Relaxed crystal structures

Si2As (R-3m), relaxed in r2SCAN+rVV10:
{"group": "R-3m", "cell": {"a": 3.737, "c": 32.684}, "sites": [["As", "6c", 0, 0, 0.1164], ["Si", "6c", 0, 0, 0.346], ["Si", "6c", 0, 0, 0.4175]]}

B3AsSe2 (R3m), relaxed in r2SCAN+rVV10:
{"group": "R3m", "cell": {"a": 3.304, "c": 29.484}, "sites": [["Se", "3a", 0, 0, 0], ["B", "3a", 0, 0, 0.6973], ["As", "3a", 0, 0, 0.7662], ["B", "3a", 0, 0, 0.4569], ["B", "3a", 0, 0, 0.5145], ["Se", "3a", 0, 0, 0.2125]]}

B3AsSe2 (R3m), relaxed in optB88-vdW:
{"group": "R3m", "cell": {"a": 3.333, "c": 29.521}, "sites": [["Se", "3a", 0, 0, 0], ["B", "3a", 0, 0, 0.6978], ["As", "3a", 0, 0, 0.7671], ["B", "3a", 0, 0, 0.458], ["B", "3a", 0, 0, 0.5154], ["Se", "3a", 0, 0, 0.214]]}

Sc2TaAs2N (P63/mmc), relaxed in r2SCAN+rVV10:
{"group": "P6_3/mmc", "cell": {"a": 3.452, "c": 18.656}, "sites": [["N", "2a", 0, 0, 0], ["Sc", "4f", "1/3", "2/3", 0.0646], ["As", "4f", "2/3", "1/3", 0.1615], ["Ta", "2b", 0, 0, 0.25]]}

B3AsSe2 (P63mc), relaxed in r2SCAN+rVV10:
{"group": "P6_3mc", "cell": {"a": 3.295, "c": 19.607}, "sites": [["Se", "2a", 0, 0, 0], ["B", "2b", "1/3", "2/3", 0.0464], ["As", "2b", "1/3", "2/3", 0.151], ["B", "2a", 0, 0, 0.1874], ["B", "2a", 0, 0, 0.274], ["Se", "2b", "1/3", "2/3", 0.8212]]}

B3AsSe2 (P-3m1), relaxed in r2SCAN+rVV10:
{"group": "P-3m1", "cell": {"a": 3.296, "c": 19.692}, "sites": [["B", "2c", 0, 0, 0.044], ["As", "2d", "1/3", "2/3", 0.0805], ["B", "2d", "1/3", "2/3", 0.1846], ["Se", "2c", 0, 0, 0.2309], ["Se", "2d", "1/3", "2/3", 0.4111], ["B", "2c", 0, 0, 0.4573]]}

B3AsSe2 (P3m1), relaxed in r2SCAN+rVV10:
{"group": "P3m1", "cell": {"a": 3.284, "c": 9.871}, "sites": [["Se", "1a", 0, 0, 0], ["B", "1b", "1/3", "2/3", 0.0924], ["As", "1b", "1/3", "2/3", 0.3], ["B", "1a", 0, 0, 0.3739], ["B", "1a", 0, 0, 0.5484], ["Se", "1b", "1/3", "2/3", 0.6442]]}

Ga2BAsS2 (P3m1), relaxed in r2SCAN+rVV10:
{"group": "P3m1", "cell": {"a": 3.497, "c": 10.568}, "sites": [["S", "1a", 0, 0, 0], ["Ga", "1b", "1/3", "2/3", 0.103], ["As", "1b", "1/3", "2/3", 0.3324], ["B", "1a", 0, 0, 0.3936], ["Ga", "1a", 0, 0, 0.5921], ["S", "1b", "1/3", "2/3", 0.6981]]}

NaBaAsS3 (P-3), relaxed in r2SCAN+D3:
{"group": "P-3", "cell": {"a": 7.095, "c": 7.125}, "sites": [["Na", "1a", 0, 0, 0], ["Na", "1b", 0, 0, 0.5], ["Ba", "2d", "1/3", "2/3", 0.6316], ["As", "2d", "1/3", "2/3", 0.1225], ["S", "6g", 0.1103, 0.3508, 0.2641]]}

NaBaAsTe3 (P-3), relaxed in r2SCAN+D3:
{"group": "P-3", "cell": {"a": 8.085, "c": 7.513}, "sites": [["Na", "1a", 0, 0, 0], ["Na", "1b", 0, 0, 0.5], ["Ba", "2d", "1/3", "2/3", 0.6096], ["As", "2d", "1/3", "2/3", 0.0954], ["Te", "6g", 0.0827, 0.3495, 0.2501]]}

LiBaAsSe3 (P-3), relaxed in r2SCAN+D3:
{"group": "P-3", "cell": {"a": 7.183, "c": 7.158}, "sites": [["Li", "1a", 0, 0, 0], ["Li", "1b", 0, 0, 0.5], ["Ba", "2d", "1/3", "2/3", 0.6244], ["As", "2d", "1/3", "2/3", 0.1103], ["Se", "6g", 0.1034, 0.3287, 0.2538]]}

NaBaAsSe3 (P-3), relaxed in r2SCAN+D3:
{"group": "P-3", "cell": {"a": 7.457, "c": 7.268}, "sites": [["Na", "1a", 0, 0, 0], ["Na", "1b", 0, 0, 0.5], ["Ba", "2d", "1/3", "2/3", 0.6226], ["As", "2d", "1/3", "2/3", 0.1121], ["Se", "6g", 0.0969, 0.3491, 0.2589]]}

BaCuAsSe3 (P-3), relaxed in r2SCAN+rVV10:
{"group": "P-3", "cell": {"a": 7.305, "c": 7.297}, "sites": [["Cu", "2c", 0, 0, 0.1718], ["Ba", "2d", "1/3", "2/3", 0.6296], ["As", "2d", "1/3", "2/3", 0.1027], ["Se", "6g", 0.1066, 0.3464, 0.2665]]}
